Relaxed crystal structures

Sr2CdUO6 (P21/c), relaxed in r2SCAN:
{"group": "P2_1/c", "cell": {"a": 5.902, "b": 6.06, "c": 10.219, "beta": 124.8}, "sites": [["Sr", "4e", 0.2344, 0.0493, 0.7476], ["Cd", "2a", 0, 0, 0], ["U", "2d", 0.5, 0, 0.5], ["O", "4e", 0.1677, 0.19, 0.4526], ["O", "4e", 0.2547, 0.7191, 0.4424], ["O", "4e", 0.3637, 0.0391, 0.2633]]}

UWO6 (C2/c), relaxed in r2SCAN:
{"group": "C2/c", "cell": {"a": 9.523, "b": 5.737, "c": 11.162, "beta": 125.01}, "sites": [["U", "4a", 0, 0, 0], ["W", "4e", 0, 0.5062, 0.25], ["O", "8f", -0.0208, 0.2118, 0.1172], ["O", "8f", 0.9604, 0.7018, 0.1098], ["O", "8f", 0.2674, 0.9507, 0.1652]]}

UTiO5 (C2/c), relaxed in r2SCAN:
{"group": "C2/c", "cell": {"a": 8.608, "b": 6.317, "c": 7.375, "beta": 114.97}, "sites": [["U", "4e", 0, 0.4532, 0.25], ["Ti", "4a", 0, 0, 0], ["O", "4e", 0, 0.077, 0.25], ["O", "8f", 0.013, 0.2992, 0.9667], ["O", "8f", 0.2408, 0.4636, 0.3666]]}

CsUTaO6 (Imma), relaxed in r2SCAN:
{"group": "Imma", "cell": {"a": 7.454, "b": 7.857, "c": 10.76}, "sites": [["Cs", "4e", 0, 0.25, 0.6133], ["U", "4a", 0, 0, 0], ["Ta", "4c", 0.25, 0.25, 0.25], ["O", "4e", 0, 0.25, 0.9264], ["O", "4e", 0, 0.25, 0.3044], ["O", "16j", 0.1949, 0.0695, 0.1254]]}

KUTaO6 (F-43m), relaxed in r2SCAN:
{"group": "F-43m", "cell": {"a": 8.135}, "sites": [["K", "4c", 0.25, 0.25, 0.25], ["U", "4a", 0, 0, 0], ["Ta", "4b", 0.5, 0.5, 0.5], ["O", "24f", 0.256, 0, 0]]}

KUTaO6 (P4/nmm), relaxed in r2SCAN:
{"group": "P4/nmm", "origin": 2, "cell": {"a": 5.738, "c": 8.196}, "sites": [["K", "2a", 0.75, 0.25, 0], ["U", "2c", 0.25, 0.25, 0.2516], ["Ta", "2c", 0.25, 0.25, 0.7374], ["O", "2c", 0.25, 0.25, 0.0029], ["O", "2c", 0.25, 0.25, 0.5073], ["O", "8j", 0.5074, 0.5074, 0.2388]]}
